Relaxed surfaces of CdV4Mg3F16 (Cmm2)

Miller indices refer to the conventional cell with roughly a = 6.8 Å, b = 6.8 Å, c = 12.8 Å. A slab's termination, or an adsorbate's site, needn't be the most stable one. Unless it was free, the lattice is the bulk crystal's, which may come from another functional.

A (100) slab (4 Cd, 64 F, 12 Mg and 16 V atoms, net moment 24 μB), relaxed in r2SCAN+U:
96
Lattice="6.753 0 0 0 12.8292 0 0 0 27.417" pbc="T T F"
F 0 12.802 7.319
F 0 3.328 7.377
F 0 6.384 7.407
F 0 9.572 7.352
Mg 0 11.176 8.399
V 0 1.652 8.505
F 2.086 1.738 8.52
F 4.667 1.738 8.52
Mg 0 4.858 8.541
F 2.039 11.087 8.473
F 4.714 11.087 8.473
F 2.087 4.947 8.62
F 4.666 4.947 8.62
F 2.123 7.885 8.643
F 4.63 7.885 8.643
V 0 7.985 8.621
Cd 3.377 12.806 8.596
V 3.377 3.334 8.709
V 3.377 9.522 8.693
Mg 3.377 6.397 8.897
F 0 12.716 9.767
F 0 3.333 9.904
F 0 9.708 9.904
F 0 6.32 10.008
F 3.377 9.634 10.732
F 3.377 3.351 10.753
F 3.377 6.348 10.801
F 3.377 12.763 10.789
Cd 0 12.802 11.931
F 1.338 1.741 11.999
V 3.377 1.658 12.039
F 5.415 1.741 11.999
V 0 3.332 11.976
F 1.366 4.923 12.044
F 5.387 4.923 12.044
Mg 0 6.399 11.979
F 1.302 7.924 12.017
F 5.451 7.924 12.017
V 0 9.562 11.969
F 1.421 11.097 12.016
F 5.332 11.097 12.016
Mg 3.377 4.857 12.123
V 3.377 7.997 12.092
Mg 3.377 11.182 12.059
F 3.377 3.309 13.341
F 3.377 12.776 13.272
F 3.377 6.372 13.423
F 3.377 9.651 13.353
F 0 6.372 13.994
F 0 3.309 14.076
F 0 9.651 14.064
F 0 12.776 14.145
Mg 0 4.857 15.294
V 0 7.997 15.325
V 0 1.658 15.378
F 2.038 1.741 15.418
F 4.715 1.741 15.418
V 3.377 3.332 15.441
F 2.011 4.923 15.373
F 4.742 4.923 15.373
Mg 3.377 6.399 15.438
F 2.074 7.924 15.4
F 4.679 7.924 15.4
V 3.377 9.562 15.448
F 1.955 11.097 15.401
F 4.798 11.097 15.401
Mg 0 11.182 15.358
Cd 3.377 12.802 15.486
F 0 6.348 16.616
F 0 12.763 16.628
F 0 3.351 16.664
F 0 9.634 16.685
F 3.377 6.32 17.409
F 3.377 3.333 17.513
F 3.377 9.708 17.513
F 3.377 12.716 17.65
Mg 0 6.397 18.52
V 0 3.334 18.708
V 0 9.522 18.724
F 1.29 4.947 18.797
F 5.463 4.947 18.797
F 1.254 7.885 18.774
F 5.499 7.885 18.774
V 3.377 7.985 18.796
Cd 0 12.806 18.821
F 1.291 1.738 18.897
V 3.377 1.652 18.912
F 5.462 1.738 18.897
Mg 3.377 4.858 18.876
F 1.338 11.087 18.944
F 5.415 11.087 18.944
Mg 3.377 11.176 19.018
F 3.377 3.328 20.04
F 3.377 6.384 20.01
F 3.377 9.572 20.065
F 3.377 12.802 20.098

A (201) slab (4 Cd, 64 F, 12 Mg and 16 V atoms, net moment 22.8 μB), relaxed in r2SCAN+U with the first 37 atoms held:
96
Lattice="6.753 0 0 -3.3765 13.2676 0 0 0 28.4749" pbc="T T F"
V 0 1.51 11.797
F 3.377 7.905 12.138
F 0 11.171 12.1
F 1.358 3.049 12.203
Mg 3.377 2.991 12.187
F 5.395 3.049 12.203
Mg 0 4.462 12.575
F 3.377 1.182 13.044
F -1.298 5.923 12.961
F 1.298 5.923 12.961
V 3.377 5.978 12.975
F 3.377 10.926 13.026
V 0 7.501 13.377
F 0 0.977 13.822
F -1.411 8.994 13.77
F 1.411 8.994 13.77
Mg 3.377 9.057 13.787
F 3.377 4.075 13.874
Cd 0 10.657 14.209
F 0 3.903 14.525
V 3.377 12.303 14.643
F 3.377 7.242 14.653
F -1.333 12.374 14.661
F 1.333 12.374 14.661
V 3.377 0.647 15.068
F 0 7.043 15.409
F 3.377 10.308 15.37
Mg 0 2.128 15.458
F 2.018 2.186 15.473
F 4.735 2.186 15.473
Mg 3.377 3.6 15.846
V 0 5.116 16.246
F 2.079 5.061 16.231
F 4.674 5.061 16.231
F 0 0.319 16.314
F 0 10.064 16.297
V 3.377 6.639 16.647
F 0 2.756 7.34
F 1.935 1.022 8.008
F 4.818 1.022 8.008
F 0 5.718 8.117
V 0 0.982 8.157
V 3.377 2.3 8.549
F 3.377 12.458 8.844
F 2.073 3.942 8.879
F 4.68 3.942 8.879
Mg 0 3.965 8.852
F 0 8.731 8.915
Mg 3.377 5.276 9.476
F 2.113 6.78 9.657
F 4.64 6.78 9.657
V 0 6.906 9.706
F 0 2.143 9.807
F 0 11.871 9.76
V 3.377 8.357 10.157
F -2.009 9.86 10.438
F 2.009 9.86 10.438
Mg 0 10.017 10.371
F 3.377 1.86 10.541
F 0 4.976 10.622
Cd 3.377 11.569 10.837
F 3.377 4.745 11.303
V 0 13.136 11.333
F 0 8.136 11.396
F -2.037 13.253 11.423
F 2.037 13.253 11.423
F -1.961 8.113 17.038
F 1.961 8.113 17.038
F 3.377 0.126 17.08
F 0 3.213 17.094
Mg 0 8.222 17.097
Cd 3.377 9.738 17.612
F 3.377 3.014 17.787
F 0 6.359 17.946
V 0 11.428 17.94
F -2.061 11.516 17.94
F 2.061 11.516 17.94
V 3.377 13.047 18.275
F 3.377 6.06 18.62
F 0 9.441 18.681
Mg 3.377 1.2 18.803
F 1.294 1.319 18.809
F 5.459 1.319 18.809
Mg 0 2.794 18.951
F 1.265 4.17 19.543
V 3.377 4.184 19.544
F 5.488 4.17 19.543
F 0 12.683 19.517
F 3.377 8.956 19.632
V 0 5.827 19.918
F 3.377 2.371 20.321
Mg 3.377 7.162 20.254
F -1.397 7.19 20.462
F 1.397 7.19 20.462
Cd 0 9.19 21.006
F 3.377 5.424 21.106

A (010) slab (4 Cd, 64 F, 12 Mg and 16 V atoms, net moment 24 μB), relaxed in r2SCAN+U:
96
Lattice="6.765 0 0 0 12.8292 0 0 0 27.5109" pbc="T T F"
F 0 1.839 7.27
F 0 11.011 7.25
F 0 4.915 7.418
F 0 7.929 7.43
Cd 0 12.826 8.343
V 0 3.328 8.634
F 2.141 3.335 8.643
F 4.624 3.335 8.643
F 2.105 6.345 8.641
F 4.66 6.345 8.641
Mg 0 6.409 8.582
V 0 9.548 8.629
F 2.136 9.664 8.622
F 4.629 9.664 8.622
F 2.2 12.75 8.62
F 4.565 12.75 8.62
V 3.383 1.649 8.721
V 3.383 7.991 8.742
Mg 3.383 4.859 8.887
Mg 3.383 11.184 8.863
F 0 1.656 9.937
F 0 4.957 10.041
F 0 7.888 9.977
F 0 11.17 10.014
F 3.383 1.726 10.742
F 3.383 4.936 10.8
F 3.383 7.902 10.784
F 3.383 11.116 10.76
V 0 1.665 11.973
F 1.295 3.334 12.031
F 5.47 3.334 12.031
Mg 0 4.872 12.017
V 0 7.967 12.027
F 1.305 9.619 12.025
F 5.461 9.619 12.025
Mg 0 11.159 11.963
V 3.383 3.322 12.114
F 1.363 6.357 12.082
Mg 3.383 6.401 12.144
F 5.402 6.357 12.082
V 3.383 9.538 12.116
F 1.222 12.765 12.076
F 5.543 12.765 12.076
Cd 3.383 12.817 12.214
F 3.383 7.913 13.399
F 3.383 1.774 13.478
F 3.383 4.913 13.467
F 3.383 11.052 13.55
F 0 1.774 14.033
F 0 4.913 14.044
F 0 11.052 13.961
F 0 7.913 14.111
Cd 0 12.817 15.297
V 0 3.322 15.397
Mg 0 6.401 15.367
F 2.019 6.357 15.429
F 4.746 6.357 15.429
V 0 9.538 15.395
F 2.16 12.765 15.435
F 4.605 12.765 15.435
V 3.383 1.665 15.538
F 2.088 3.334 15.48
F 4.677 3.334 15.48
Mg 3.383 4.872 15.494
V 3.383 7.967 15.484
F 2.078 9.619 15.486
F 4.687 9.619 15.486
Mg 3.383 11.159 15.548
F 0 4.936 16.711
F 0 7.902 16.727
F 0 1.726 16.769
F 0 11.116 16.751
F 3.383 4.957 17.47
F 3.383 7.888 17.534
F 3.383 11.17 17.497
F 3.383 1.656 17.573
Mg 0 4.859 18.624
Mg 0 11.184 18.648
V 0 1.649 18.79
V 0 7.991 18.769
F 1.242 3.335 18.868
V 3.383 3.328 18.876
F 5.523 3.335 18.868
F 1.278 6.345 18.87
F 5.487 6.345 18.87
Mg 3.383 6.409 18.929
V 3.383 9.548 18.881
F 1.246 9.664 18.889
F 5.519 9.664 18.889
F 1.182 12.75 18.89
F 5.583 12.75 18.89
Cd 3.383 12.826 19.168
F 3.383 4.915 20.093
F 3.383 7.929 20.081
F 3.383 1.839 20.241
F 3.383 11.011 20.261

A (110) slab (3 Cd, 48 F, 9 Mg and 12 V atoms, net moment 18 μB), relaxed in r2SCAN+U with the first 32 atoms held:
72
Lattice="4.7794 0 0 0 12.8292 0 0 0 28.4638" pbc="T T F"
F 0.908 7.91 11.545
F 0.933 1.751 11.57
F 0.951 4.936 11.588
F 0.988 11.085 11.625
F 3.289 3.346 12.106
F 3.336 6.355 12.059
F 3.297 9.616 12.098
F 3.235 12.764 12.16
V 2.377 1.678 13.016
Mg 2.377 4.877 13.016
V 2.377 7.966 13.016
Mg 2.377 11.15 13.016
F 1.465 3.346 13.927
F 1.456 9.616 13.935
F 1.519 12.764 13.873
F 1.418 6.355 13.974
F 3.803 4.936 14.445
F 3.766 11.085 14.408
F 3.821 1.751 14.463
F 3.845 7.91 14.488
V 4.762 3.345 15.406
Mg 4.762 6.399 15.406
V 4.762 9.541 15.406
Cd 4.762 12.805 15.406
F 0.925 1.751 16.35
F 0.9 7.91 16.325
F 0.942 4.936 16.367
F 0.98 11.085 16.404
F 3.327 6.355 16.839
F 3.281 3.346 16.885
F 3.289 9.616 16.877
F 3.226 12.764 16.939
F 3.117 3.326 7.317
F 3.009 6.371 7.296
F 3.059 9.635 7.256
F 3.234 12.8 7.33
V 2.399 1.643 8.169
Mg 2.539 11.209 8.204
Mg 2.471 4.848 8.311
V 2.333 8.013 8.253
F 1.454 12.722 8.986
F 1.382 3.33 9.093
F 1.391 9.724 9.101
F 1.346 6.336 9.185
F 3.735 1.752 9.709
F 3.798 4.936 9.723
F 3.799 7.917 9.716
F 3.766 11.096 9.678
V 4.759 3.333 10.63
Mg 4.763 6.409 10.639
V 4.769 9.547 10.626
Cd 0.011 12.82 10.616
V 2.358 1.656 17.814
Mg 2.377 4.86 17.771
V 2.368 7.976 17.771
Mg 2.362 11.173 17.825
F 1.423 3.337 18.691
F 1.427 6.345 18.673
F 1.417 9.625 18.704
F 1.459 12.768 18.663
F 3.742 4.948 19.225
F 3.75 1.67 19.324
F 3.789 7.862 19.257
F 3.698 11.137 19.284
Mg 0.102 6.399 20.075
V 4.744 3.323 20.161
V 4.737 9.508 20.162
Cd 0.041 12.815 20.364
F 0.665 4.929 21.127
F 0.736 7.896 21.072
F 0.757 1.804 21.219
F 0.685 11.016 21.275

A (100) slab (3 Cd, 48 F, 9 Mg and 12 V atoms, net moment 18.4 μB), relaxed in r2SCAN:
72
Lattice="6.7366 0 0 0 12.8191 0 0 0 24.0072" pbc="T T F"
F 0 3.306 7.405
F 0 6.396 7.424
F 0 9.553 7.385
F 0 12.814 7.376
F 2.063 1.76 8.544
F 4.674 1.76 8.544
F 2.023 11.052 8.493
F 4.713 11.052 8.493
Mg 0 11.169 8.451
Cd 3.368 12.797 8.528
V 0 1.654 8.555
Mg 0 4.85 8.554
F 2.081 4.941 8.585
F 4.656 4.941 8.585
F 2.11 7.883 8.605
F 4.626 7.883 8.605
V 0 7.98 8.631
V 3.368 3.327 8.674
V 3.368 9.515 8.67
Mg 3.368 6.395 8.825
F 0 12.716 9.818
F 0 3.339 9.927
F 0 9.658 9.93
F 0 6.336 10.007
F 3.368 3.328 10.707
F 3.368 6.36 10.726
F 3.368 9.643 10.695
F 3.368 12.773 10.755
V 3.368 1.652 12.004
F 1.34 1.751 12.004
F 5.396 1.751 12.004
V 0 3.331 12.004
Mg 3.368 4.84 12.004
F 1.37 4.916 12.004
F 5.366 4.916 12.004
Mg 0 6.39 12.004
F 1.307 7.918 12.004
F 5.43 7.918 12.004
V 3.368 8.01 12.004
V 0 9.554 12.004
F 1.424 11.077 12.004
F 5.313 11.077 12.004
Mg 3.368 11.202 12.004
Cd 0 12.79 12.004
F 3.368 3.328 13.3
F 3.368 6.36 13.282
F 3.368 9.643 13.312
F 3.368 12.773 13.252
F 0 6.336 14
F 0 3.339 14.08
F 0 9.658 14.077
F 0 12.716 14.189
Mg 3.368 6.395 15.182
V 3.368 3.327 15.333
V 3.368 9.515 15.337
F 2.081 4.941 15.422
F 4.656 4.941 15.422
F 2.11 7.883 15.402
F 4.626 7.883 15.402
V 0 7.98 15.376
V 0 1.654 15.452
F 2.063 1.76 15.463
F 4.674 1.76 15.463
Mg 0 4.85 15.453
F 2.023 11.052 15.515
F 4.713 11.052 15.515
Cd 3.368 12.797 15.479
Mg 0 11.169 15.556
F 0 3.306 16.602
F 0 6.396 16.583
F 0 9.553 16.622
F 0 12.814 16.631

A (100) slab with H added as an adsorbate (3 Cd, 48 F, 1 H, 9 Mg and 12 V atoms, net moment 17.7 μB), relaxed in r2SCAN with the first 44 atoms held:
73
Lattice="6.7366 0 0 0 12.8191 0 0 0 24.0072" pbc="T T F"
F 0 9.553 6.135
F 0 12.814 6.126
F 0 3.306 6.155
F 0 6.396 6.174
F 2.023 11.052 7.243
F 4.713 11.052 7.243
Mg 0 11.169 7.201
V 0 1.654 7.305
F 2.063 1.76 7.294
F 4.674 1.76 7.294
Mg 0 4.85 7.304
F 2.081 4.941 7.335
F 4.656 4.941 7.335
Cd 3.368 12.797 7.278
V 3.368 3.327 7.424
F 2.11 7.883 7.355
F 4.626 7.883 7.355
V 0 7.98 7.381
V 3.368 9.515 7.42
Mg 3.368 6.395 7.575
F 0 12.716 8.568
F 0 3.339 8.677
F 0 9.658 8.68
F 0 6.336 8.757
F 3.368 9.643 9.445
F 3.368 3.328 9.457
F 3.368 6.36 9.476
F 3.368 12.773 9.505
V 3.368 1.652 10.754
F 1.34 1.751 10.754
F 5.396 1.751 10.754
V 0 3.331 10.754
Mg 3.368 4.84 10.754
F 1.37 4.916 10.754
F 5.366 4.916 10.754
Mg 0 6.39 10.754
F 1.307 7.918 10.754
F 5.43 7.918 10.754
V 3.368 8.01 10.754
V 0 9.554 10.754
F 1.424 11.077 10.754
F 5.313 11.077 10.754
Mg 3.368 11.202 10.754
Cd 0 12.79 10.754
F 3.368 3.342 12.025
F 3.368 6.36 12.034
F 3.368 9.624 12.039
F 3.369 12.801 11.963
F 0 3.322 12.805
F 0 6.355 12.753
F 0 9.615 12.814
F 0 12.757 12.915
Mg 3.369 6.387 13.943
F 1.997 1.746 13.992
F 4.74 1.746 13.991
V 3.368 3.248 14.046
V 0 1.652 14.135
F 2.106 7.9 14.137
F 4.631 7.9 14.136
V 0 7.989 14.128
V 3.368 9.583 14.062
Mg 0 4.842 14.202
F 2.08 4.907 14.167
F 4.656 4.907 14.167
F 2.018 11.105 14.219
F 4.719 11.105 14.218
Mg 0 11.212 14.279
Cd 3.369 12.806 14.985
F 6.736 0.079 15.333
F 0 3.253 15.3
F 0 6.411 15.313
F 0 9.557 15.332
H 3.368 0.633 16.545

A (100) slab (3 Cd, 48 F, 9 Mg and 12 V atoms, net moment 16.8 μB), relaxed in r2SCAN with the first 44 atoms held:
72
Lattice="6.7366 0 0 0 12.8191 0 0 0 24.0072" pbc="T T F"
F 0 9.553 6.135
F 0 12.814 6.126
F 0 3.306 6.155
F 0 6.396 6.174
F 2.023 11.052 7.243
F 4.713 11.052 7.243
Mg 0 11.169 7.201
V 0 1.654 7.305
F 2.063 1.76 7.294
F 4.674 1.76 7.294
Mg 0 4.85 7.304
F 2.081 4.941 7.335
F 4.656 4.941 7.335
Cd 3.368 12.797 7.278
V 3.368 3.327 7.424
F 2.11 7.883 7.355
F 4.626 7.883 7.355
V 0 7.98 7.381
V 3.368 9.515 7.42
Mg 3.368 6.395 7.575
F 0 12.716 8.568
F 0 3.339 8.677
F 0 9.658 8.68
F 0 6.336 8.757
F 3.368 9.643 9.445
F 3.368 3.328 9.457
F 3.368 6.36 9.476
F 3.368 12.773 9.505
V 3.368 1.652 10.754
F 1.34 1.751 10.754
F 5.396 1.751 10.754
V 0 3.331 10.754
Mg 3.368 4.84 10.754
F 1.37 4.916 10.754
F 5.366 4.916 10.754
Mg 0 6.39 10.754
F 1.307 7.918 10.754
F 5.43 7.918 10.754
V 3.368 8.01 10.754
V 0 9.554 10.754
F 1.424 11.077 10.754
F 5.313 11.077 10.754
Mg 3.368 11.202 10.754
Cd 0 12.79 10.754
F 3.369 12.812 11.937
F 3.368 3.337 12.027
F 3.368 6.359 12.03
F 3.368 9.621 12.037
F 0 3.323 12.811
F 0 6.359 12.753
F 0 9.597 12.811
F 0 12.771 12.928
Mg 3.369 6.399 13.937
V 3.368 3.262 14.049
F 2.005 1.761 14.098
F 4.733 1.762 14.098
F 2.104 7.902 14.132
F 4.633 7.903 14.131
V 0 7.99 14.131
V 3.368 9.595 14.063
V 0 1.655 14.161
Mg 0 4.844 14.199
F 2.08 4.919 14.161
F 4.656 4.919 14.161
F 1.999 11.064 14.243
F 4.739 11.064 14.242
Mg 0 11.209 14.296
Cd 3.369 12.814 15.158
F 0 3.27 15.318
F 0 6.414 15.315
F 0 9.536 15.344
F 6.736 0.077 15.363

A (100) slab (3 Cd, 48 F, 9 Mg and 12 V atoms, net moment 16 μB), relaxed in HSE06+D4 with the first 44 atoms held:
72
Lattice="6.7366 0 0 0 12.8191 0 0 0 24.0072" pbc="T T F"
F 0 9.553 6.135
F 0 12.814 6.126
F 0 3.306 6.155
F 0 6.396 6.174
F 2.023 11.052 7.243
F 4.713 11.052 7.243
Mg 0 11.169 7.201
V 0 1.654 7.305
F 2.063 1.76 7.294
F 4.674 1.76 7.294
Mg 0 4.85 7.304
F 2.081 4.941 7.335
F 4.656 4.941 7.335
Cd 3.368 12.797 7.278
V 3.368 3.327 7.424
F 2.11 7.883 7.355
F 4.626 7.883 7.355
V 0 7.98 7.381
V 3.368 9.515 7.42
Mg 3.368 6.395 7.575
F 0 12.716 8.568
F 0 3.339 8.677
F 0 9.658 8.68
F 0 6.336 8.757
F 3.368 9.643 9.445
F 3.368 3.328 9.457
F 3.368 6.36 9.476
F 3.368 12.773 9.505
V 3.368 1.652 10.754
F 1.34 1.751 10.754
F 5.396 1.751 10.754
V 0 3.331 10.754
Mg 3.368 4.84 10.754
F 1.37 4.916 10.754
F 5.366 4.916 10.754
Mg 0 6.39 10.754
F 1.307 7.918 10.754
F 5.43 7.918 10.754
V 3.368 8.01 10.754
V 0 9.554 10.754
F 1.424 11.077 10.754
F 5.313 11.077 10.754
Mg 3.368 11.202 10.754
Cd 0 12.79 10.754
F 3.368 3.344 12.043
F 3.368 6.351 12.045
F 3.368 9.628 12.046
F 3.369 12.796 11.965
F 0 6.308 12.763
F 0 9.688 12.834
F 0 3.273 12.862
F 0 0.089 12.961
Mg 3.369 6.41 13.94
V 3.368 3.285 14.045
F 1.937 1.786 14.08
F 4.8 1.786 14.079
V 3.368 9.588 14.062
V 0 1.689 14.16
Mg 0 4.88 14.202
F 2.087 4.902 14.198
F 4.65 4.902 14.198
F 2.122 7.907 14.159
F 4.615 7.907 14.158
V 0 8.003 14.153
F 1.999 11.101 14.267
F 4.739 11.101 14.267
Mg 0 11.179 14.288
Cd 3.369 12.784 15.099
F 0 3.215 15.317
F 6.736 0.18 15.353
F 0 6.372 15.359
F 0 9.606 15.397
